Relaxed structures from a DFT study of Ni on Si's site at the 30° Shockley partial in Si (Fd-3m)

They can include metastable forms and reference structures, such as a clean host or a free molecule. Learned potentials proposed many of the starting structures, and made any amorphous part.

The defect in the perfect supercell (NiSi575, charge -1, net moment 3 μB), relaxed in r2SCAN:
576
Lattice="20.0042 -18.8602 0 20.0042 18.8602 0 0 0 15.3993" pbc="T T T"
Si 20.004 -16.504 0
Si 22.226 -15.717 0
Si 15.559 -13.362 0
Si 22.229 -13.359 0
Si 17.782 -12.574 0
Si 24.452 -12.572 -0.001
Si 11.113 -10.218 0
Si 17.783 -10.216 0
Si 24.456 -10.214 -0.001
Si 13.336 -9.431 0
Si 20.006 -9.43 0
Si 13.336 -7.073 0
Si 20.007 -7.072 0
Si 26.686 -7.069 -0.001
Si 8.889 -6.287 0
Si 15.559 -6.287 0
Si 22.231 -6.287 -0.001
Si 8.89 -3.929 0
Si 15.56 -3.929 0
Si 22.23 -3.929 0
Si 4.443 -3.144 0
Si 11.113 -3.143 0
Si 17.783 -3.143 0
Si 24.454 -3.145 -0.001
Si 4.444 -0.786 0
Si 11.113 -0.785 0
Si 17.782 -0.785 0
Si 24.452 -0.788 0
Si 31.119 -0.799 -0.002
Si 37.782 -0.79 -0.001
Si 6.667 0.001 0
Si 13.336 0.002 0
Si 20.005 0.001 0
Si 26.676 -0.003 -0.001
Si 6.669 2.359 0
Si 13.335 2.36 -0.001
Si 20.003 2.358 0
Si 26.673 2.354 0
Si 33.34 2.352 -0.001
Si 8.891 3.147 0
Si 15.558 3.148 0
Si 22.227 3.143 0
Si 28.896 3.14 -0.001
Si 35.562 3.141 -0.001
Si 8.894 5.505 -0.001
Si 22.225 5.501 0
Si 28.895 5.498 0
Si 11.114 6.298 -0.001
Si 17.778 6.291 0
Si 24.448 6.286 0
Si 31.117 6.285 0
Si 24.448 8.644 0
Si 19.999 9.431 0
Si 26.671 9.429 0
Si 26.671 11.787 0
Si 22.221 12.573 0
Si 22.224 14.931 -0.001
Si 17.77 15.712 -0.001
Si 20 18.858 0
Si 18.891 -15.718 1.925
Si 18.894 -13.36 1.925
Si 25.563 -13.358 1.924
Si 14.447 -12.575 1.924
Si 21.116 -12.573 1.925
Si 14.448 -10.217 1.925
Si 21.118 -10.215 1.924
Si 27.789 -10.212 1.923
Si 10.002 -9.431 1.925
Si 16.671 -9.43 1.925
Si 23.341 -9.43 1.924
Si 10.002 -7.073 1.925
Si 16.672 -7.072 1.925
Si 23.342 -7.072 1.925
Si 30.013 -7.065 1.913
Si 12.224 -6.287 1.925
Si 18.895 -6.287 1.924
Si 25.566 -6.288 1.922
Si 32.241 -6.295 1.895
Si 5.555 -3.93 1.925
Si 12.225 -3.929 1.925
Si 18.895 -3.929 1.925
Si 25.567 -3.931 1.924
Si 32.224 -3.938 1.913
Si 34.447 -3.15 1.918
Si 7.778 -3.143 1.925
Si 14.448 -3.143 1.925
Si 21.118 -3.144 1.924
Si 27.792 -3.149 1.918
Si 1.109 -0.787 1.924
Si 7.779 -0.786 1.925
Si 14.447 -0.785 1.925
Si 21.117 -0.786 1.925
Si 27.787 -0.791 1.924
Si 34.449 -0.792 1.923
Si 3.332 0 1.925
Si 10.002 0.002 1.925
Si 16.67 0.002 1.925
Si 23.34 -0.001 1.924
Si 30.009 -0.005 1.922
Si 36.671 -0.003 1.924
Si 3.334 2.358 1.925
Si 10.002 2.359 1.924
Si 16.669 2.36 1.924
Si 23.338 2.357 1.925
Si 30.006 2.353 1.925
Si 36.673 2.354 1.924
Si 5.557 3.145 1.925
Si 12.225 3.147 1.924
Si 18.892 3.145 1.925
Si 25.561 3.142 1.924
Si 32.229 3.14 1.924
Si 12.224 5.505 1.922
Si 18.89 5.503 1.924
Si 25.56 5.5 1.925
Si 32.229 5.498 1.925
Si 7.781 6.291 1.924
Si 14.446 6.293 1.924
Si 21.113 6.288 1.925
Si 27.783 6.285 1.925
Si 21.112 8.646 1.924
Si 27.783 8.643 1.925
Si 14.44 8.651 1.916
Si 10.007 9.437 1.918
Si 16.664 9.435 1.923
Si 23.335 9.43 1.925
Si 16.66 11.792 1.916
Si 23.335 11.788 1.924
Si 18.885 12.572 1.924
Si 25.558 12.573 1.925
Si 18.888 14.93 1.922
Si 21.111 15.715 1.924
Si 20.004 -16.504 3.85
Si 22.226 -15.717 3.85
Si 15.559 -13.361 3.85
Si 22.228 -13.359 3.85
Si 17.782 -12.574 3.85
Si 24.451 -12.572 3.849
Si 11.113 -10.217 3.85
Si 17.783 -10.216 3.85
Si 24.453 -10.215 3.849
Si 13.336 -9.431 3.85
Si 20.006 -9.43 3.85
Si 26.676 -9.429 3.848
Si 13.336 -7.073 3.85
Si 20.006 -7.072 3.85
Si 26.677 -7.071 3.848
Si 8.889 -6.287 3.85
Si 15.559 -6.286 3.85
Si 22.229 -6.287 3.85
Si 28.902 -6.29 3.843
Si 8.89 -3.929 3.85
Si 15.559 -3.929 3.85
Si 22.23 -3.929 3.85
Si 28.899 -3.932 3.847
Si 35.558 -3.931 3.846
Si 4.443 -3.144 3.85
Si 11.113 -3.143 3.85
Si 17.782 -3.143 3.85
Si 24.454 -3.145 3.849
Si 31.123 -3.149 3.843
Si 4.444 -0.786 3.85
Si 11.113 -0.785 3.85
Si 17.782 -0.785 3.85
Si 24.452 -0.787 3.849
Si 31.117 -0.791 3.848
Si 37.783 -0.788 3.849
Si 6.667 0.001 3.85
Si 13.336 0.002 3.85
Si 20.005 0.001 3.85
Si 26.675 -0.003 3.848
Si 33.34 -0.004 3.848
Si 6.668 2.358 3.85
Si 13.335 2.36 3.849
Si 20.003 2.358 3.85
Si 26.673 2.355 3.85
Si 33.34 2.354 3.849
Si 8.891 3.146 3.85
Si 15.558 3.146 3.85
Si 22.227 3.144 3.85
Si 28.895 3.142 3.85
Si 35.562 3.141 3.849
Si 8.892 5.504 3.849
Si 15.556 5.504 3.849
Si 22.225 5.501 3.85
Si 28.895 5.499 3.85
Si 11.115 6.291 3.848
Si 17.779 6.29 3.849
Si 24.448 6.286 3.85
Si 31.118 6.285 3.85
Si 11.113 8.649 3.846
Si 17.776 8.648 3.848
Si 24.448 8.644 3.85
Si 13.336 9.435 3.846
Si 20 9.431 3.85
Si 26.671 9.429 3.85
Si 13.329 11.792 3.84
Si 20 11.789 3.849
Si 26.671 11.787 3.85
Si 15.554 12.572 3.846
Si 22.224 12.573 3.85
Si 22.224 14.931 3.85
Si 17.777 15.714 3.848
Si 20.002 18.859 3.85
Si 18.892 -15.718 5.775
Si 18.893 -13.36 5.775
Si 25.563 -13.358 5.775
Si 14.447 -12.575 5.775
Si 21.116 -12.573 5.775
Si 14.448 -10.217 5.775
Si 21.118 -10.215 5.775
Si 27.786 -10.213 5.774
Si 10.002 -9.431 5.775
Si 16.671 -9.43 5.775
Si 23.341 -9.43 5.775
Si 10.001 -7.073 5.775
Si 16.671 -7.072 5.775
Si 23.342 -7.072 5.775
Si 30.008 -7.07 5.774
Si 12.224 -6.287 5.775
Si 18.894 -6.286 5.775
Si 25.565 -6.287 5.775
Si 32.232 -6.289 5.775
Si 5.555 -3.93 5.775
Si 12.225 -3.929 5.775
Si 18.895 -3.929 5.775
Si 25.565 -3.93 5.774
Si 32.227 -3.932 5.774
Si 7.778 -3.143 5.775
Si 14.447 -3.143 5.775
Si 21.118 -3.144 5.775
Si 27.789 -3.147 5.774
Si 34.45 -3.147 5.774
Si 1.109 -0.787 5.775
Si 7.779 -0.786 5.775
Si 14.447 -0.785 5.775
Si 21.117 -0.786 5.775
Si 27.785 -0.789 5.774
Si 34.449 -0.789 5.774
Si 3.332 0 5.775
Si 10.002 0.001 5.775
Si 16.67 0.001 5.775
Si 23.34 -0.001 5.774
Si 30.008 -0.004 5.774
Si 36.672 -0.003 5.775
Si 3.334 2.358 5.775
Si 10.002 2.359 5.775
Si 16.669 2.359 5.775
Si 23.338 2.357 5.775
Si 30.006 2.354 5.774
Si 36.673 2.355 5.775
Si 5.557 3.144 5.775
Si 12.225 3.147 5.775
Si 18.892 3.145 5.775
Si 25.562 3.142 5.775
Si 32.229 3.141 5.775
Si 12.224 5.505 5.775
Si 18.89 5.503 5.775
Si 25.56 5.5 5.775
Si 32.229 5.499 5.775
Si 7.781 6.289 5.775
Si 14.447 6.291 5.774
Si 21.113 6.288 5.775
Si 27.783 6.286 5.775
Si 14.443 8.649 5.775
Si 21.112 8.646 5.775
Si 27.783 8.644 5.775
Si 10.006 9.432 5.774
Si 16.666 9.433 5.774
Si 23.336 9.43 5.775
Si 16.663 11.79 5.775
Si 23.336 11.788 5.775
Si 18.888 12.573 5.774
Si 25.559 12.573 5.775
Si 18.889 14.931 5.774
Si 21.112 15.716 5.775
Si 20.004 -16.504 7.7
Si 22.226 -15.717 7.7
Si 15.559 -13.361 7.7
Si 22.228 -13.359 7.7
Si 17.782 -12.574 7.7
Si 24.451 -12.572 7.7
Si 11.113 -10.217 7.7
Si 17.783 -10.216 7.7
Si 24.453 -10.215 7.7
Si 13.336 -9.431 7.7
Si 20.006 -9.43 7.7
Si 26.676 -9.429 7.701
Si 13.336 -7.073 7.7
Si 20.006 -7.072 7.699
Si 26.677 -7.071 7.701
Si 8.889 -6.287 7.7
Si 15.559 -6.286 7.7
Si 22.229 -6.287 7.7
Si 28.902 -6.29 7.705
Si 8.89 -3.929 7.7
Si 15.559 -3.929 7.7
Si 22.23 -3.929 7.7
Si 28.899 -3.932 7.702
Si 35.558 -3.931 7.703
Si 4.443 -3.144 7.7
Si 11.113 -3.143 7.7
Si 17.782 -3.143 7.7
Si 24.454 -3.145 7.701
Si 31.123 -3.149 7.705
Si 4.444 -0.786 7.7
Si 11.113 -0.785 7.7
Si 17.782 -0.785 7.7
Si 24.452 -0.787 7.7
Si 31.117 -0.791 7.7
Si 37.783 -0.788 7.7
Si 6.667 0.001 7.7
Si 13.336 0.002 7.7
Si 20.005 0 7.7
Si 26.675 -0.003 7.701
Si 33.34 -0.004 7.701
Si 6.668 2.358 7.7
Si 13.335 2.36 7.7
Si 20.003 2.358 7.7
Si 26.673 2.355 7.7
Si 33.34 2.354 7.7
Si 8.891 3.146 7.7
Si 15.558 3.146 7.699
Si 22.227 3.144 7.7
Si 28.895 3.141 7.7
Si 35.562 3.142 7.7
Si 8.892 5.504 7.7
Si 15.556 5.504 7.7
Si 22.225 5.501 7.7
Si 28.895 5.499 7.7
Si 11.115 6.291 7.701
Si 17.779 6.29 7.7
Si 24.448 6.286 7.7
Si 31.117 6.285 7.7
Si 11.113 8.649 7.703
Si 17.776 8.648 7.701
Si 24.448 8.644 7.7
Si 13.336 9.435 7.703
Si 20 9.431 7.7
Si 26.671 9.429 7.7
Si 13.329 11.792 7.709
Si 20 11.789 7.7
Si 26.671 11.787 7.7
Si 15.554 12.572 7.703
Si 22.224 12.573 7.7
Si 22.224 14.931 7.7
Si 17.777 15.714 7.7
Si 20.002 18.859 7.7
Si 18.891 -15.718 9.625
Si 18.894 -13.36 9.624
Si 25.563 -13.358 9.625
Si 14.447 -12.575 9.625
Si 21.116 -12.573 9.625
Si 14.448 -10.217 9.625
Si 21.118 -10.216 9.625
Si 27.79 -10.212 9.627
Si 10.001 -9.431 9.625
Si 16.671 -9.43 9.625
Si 23.341 -9.43 9.625
Si 10.001 -7.073 9.625
Si 16.671 -7.072 9.624
Si 23.343 -7.072 9.624
Si 30.013 -7.065 9.634
Si 12.224 -6.287 9.625
Si 18.894 -6.287 9.625
Si 25.566 -6.288 9.627
Si 5.555 -3.93 9.625
Si 12.225 -3.929 9.625
Si 18.895 -3.929 9.624
Si 25.567 -3.931 9.625
Si 32.224 -3.938 9.634
Si 34.447 -3.151 9.631
Si 7.778 -3.143 9.625
Si 14.447 -3.142 9.625
Si 21.118 -3.144 9.625
Si 27.791 -3.149 9.631
Si 1.109 -0.787 9.625
Si 7.779 -0.786 9.625
Si 14.447 -0.784 9.625
Si 21.117 -0.786 9.624
Si 27.787 -0.791 9.625
Si 34.449 -0.793 9.626
Si 3.332 0 9.625
Si 10.001 0.002 9.625
Si 16.67 0.002 9.625
Si 23.34 -0.001 9.625
Si 30.009 -0.005 9.628
Si 36.671 -0.003 9.625
Si 3.334 2.358 9.625
Si 10.002 2.359 9.625
Si 16.669 2.36 9.625
Si 23.338 2.357 9.624
Si 30.006 2.353 9.624
Si 36.673 2.355 9.625
Si 5.557 3.145 9.625
Si 12.225 3.147 9.625
Si 18.892 3.145 9.624
Si 25.561 3.142 9.625
Si 32.229 3.14 9.625
Si 12.224 5.505 9.627
Si 18.89 5.503 9.625
Si 25.56 5.5 9.624
Si 32.229 5.498 9.625
Si 7.781 6.291 9.625
Si 14.446 6.293 9.625
Si 21.113 6.288 9.624
Si 27.783 6.285 9.625
Si 21.112 8.646 9.625
Si 27.783 8.643 9.625
Si 14.44 8.651 9.633
Si 10.008 9.437 9.631
Si 16.663 9.435 9.626
Si 23.335 9.43 9.624
Si 16.66 11.792 9.633
Si 23.335 11.788 9.625
Si 18.885 12.572 9.625
Si 25.558 12.573 9.625
Si 18.888 14.93 9.626
Si 21.111 15.716 9.625
Si 32.241 -6.295 9.654
Si 20.004 -16.504 11.549
Si 22.226 -15.717 11.549
Si 15.559 -13.362 11.549
Si 22.229 -13.359 11.549
Si 17.782 -12.574 11.549
Si 24.452 -12.572 11.55
Si 11.113 -10.217 11.549
Si 17.783 -10.216 11.549
Si 24.456 -10.214 11.55
Si 13.336 -9.431 11.549
Si 20.006 -9.43 11.549
Si 13.336 -7.073 11.549
Si 20.007 -7.072 11.549
Si 8.889 -6.287 11.55
Si 15.559 -6.287 11.549
Si 22.23 -6.287 11.55
Si 8.89 -3.929 11.549
Si 15.56 -3.929 11.549
Si 22.23 -3.929 11.549
Si 4.442 -3.144 11.55
Si 11.113 -3.143 11.55
Si 17.783 -3.143 11.549
Si 4.444 -0.786 11.55
Si 11.113 -0.785 11.55
Si 17.782 -0.785 11.549
Si 24.452 -0.788 11.549
Si 6.667 0.001 11.55
Si 13.336 0.002 11.55
Si 20.005 0.001 11.549
Si 6.669 2.359 11.55
Si 20.003 2.358 11.549
Si 26.673 2.355 11.549
Si 33.34 2.352 11.55
Si 8.891 3.147 11.55
Si 15.558 3.148 11.55
Si 22.227 3.144 11.549
Si 28.896 3.14 11.55
Si 35.562 3.141 11.55
Si 22.225 5.501 11.549
Si 28.895 5.498 11.549
Si 17.779 6.291 11.549
Si 24.448 6.286 11.549
Si 31.117 6.285 11.55
Si 24.448 8.644 11.549
Si 19.999 9.431 11.549
Si 26.671 9.429 11.549
Si 26.671 11.787 11.55
Si 22.222 12.573 11.55
Si 17.771 15.712 11.55
Si 20 18.858 11.55
Si 26.678 -9.426 11.552
Si 26.687 -7.069 11.551
Si 28.918 -6.295 11.575
Si 28.908 -3.938 11.552
Si 35.554 -3.938 11.558
Si 31.134 -3.161 11.575
Si 24.454 -3.145 11.55
Si 31.119 -0.8 11.551
Si 37.782 -0.79 11.55
Si 26.676 -0.003 11.55
Si 33.338 -0.006 11.552
Si 13.335 2.36 11.55
Si 8.893 5.505 11.55
Si 15.555 5.506 11.55
Si 11.114 6.298 11.55
Si 17.775 8.648 11.551
Si 11.119 8.655 11.558
Si 13.333 9.465 11.553
Si 13.284 11.825 11.637
Si 19.998 11.789 11.55
Si 15.524 12.565 11.554
Si 22.224 14.93 11.55
Si 18.892 -15.717 13.474
Si 18.894 -13.36 13.474
Si 25.563 -13.359 13.474
Si 14.447 -12.575 13.474
Si 21.117 -12.573 13.474
Si 14.448 -10.217 13.474
Si 21.119 -10.215 13.474
Si 27.796 -10.21 13.474
Si 10.001 -9.431 13.474
Si 16.671 -9.43 13.474
Si 23.342 -9.429 13.474
Si 30.012 -9.397 13.474
Si 10.001 -7.073 13.474
Si 16.672 -7.073 13.474
Si 23.345 -7.071 13.474
Si 30.108 -7.038 13.474
Si 12.224 -6.287 13.474
Si 18.895 -6.287 13.474
Si 25.57 -6.288 13.474
Ni 32.229 -6.286 13.474
Si 32.23 -4.037 13.474
Si 5.555 -3.929 13.474
Si 12.225 -3.929 13.474
Si 18.895 -3.929 13.474
Si 25.568 -3.93 13.474
Si 34.422 -3.16 13.473
Si 7.778 -3.143 13.474
Si 14.448 -3.143 13.474
Si 21.118 -3.144 13.474
Si 27.793 -3.15 13.474
Si 1.109 -0.788 13.474
Si 7.779 -0.785 13.474
Si 14.447 -0.785 13.474
Si 21.117 -0.786 13.474
Si 27.787 -0.792 13.474
Si 34.449 -0.799 13.474
Si 3.331 -0.001 13.474
Si 10.002 0.002 13.474
Si 16.67 0.002 13.474
Si 23.34 -0.001 13.474
Si 30.011 -0.007 13.474
Si 36.669 -0.004 13.474
Si 3.333 2.357 13.474
Si 10.003 2.36 13.474
Si 16.669 2.36 13.474
Si 23.338 2.357 13.474
Si 30.007 2.351 13.474
Si 36.675 2.354 13.474
Si 5.556 3.144 13.474
Si 12.225 3.149 13.474
Si 18.892 3.145 13.474
Si 25.562 3.142 13.474
Si 32.229 3.14 13.474
Si 12.224 5.507 13.474
Si 18.89 5.503 13.474
Si 25.56 5.5 13.474
Si 32.229 5.498 13.474
Si 7.78 6.292 13.474
Si 14.445 6.299 13.473
Si 21.113 6.288 13.474
Si 27.783 6.285 13.474
Si 21.112 8.646 13.474
Si 27.783 8.643 13.474
Si 14.436 8.657 13.474
Si 16.661 9.436 13.474
Si 23.335 9.43 13.474
Si 16.654 11.794 13.474
Si 23.335 11.788 13.474
Si 18.88 12.571 13.474
Si 25.558 12.573 13.474
Si 18.886 14.929 13.474
Si 21.109 15.715 13.474
Si 13.284 11.824 15.311
Si 26.678 -9.426 15.396
Si 28.917 -6.296 15.373
Si 28.908 -3.938 15.397
Si 35.553 -3.938 15.39
Si 31.133 -3.16 15.373
Si 33.338 -0.006 15.396
Si 15.555 5.506 15.397
Si 17.775 8.648 15.397
Si 11.119 8.656 15.39
Si 13.334 9.464 15.395
Si 19.997 11.789 15.397
Si 15.525 12.565 15.394
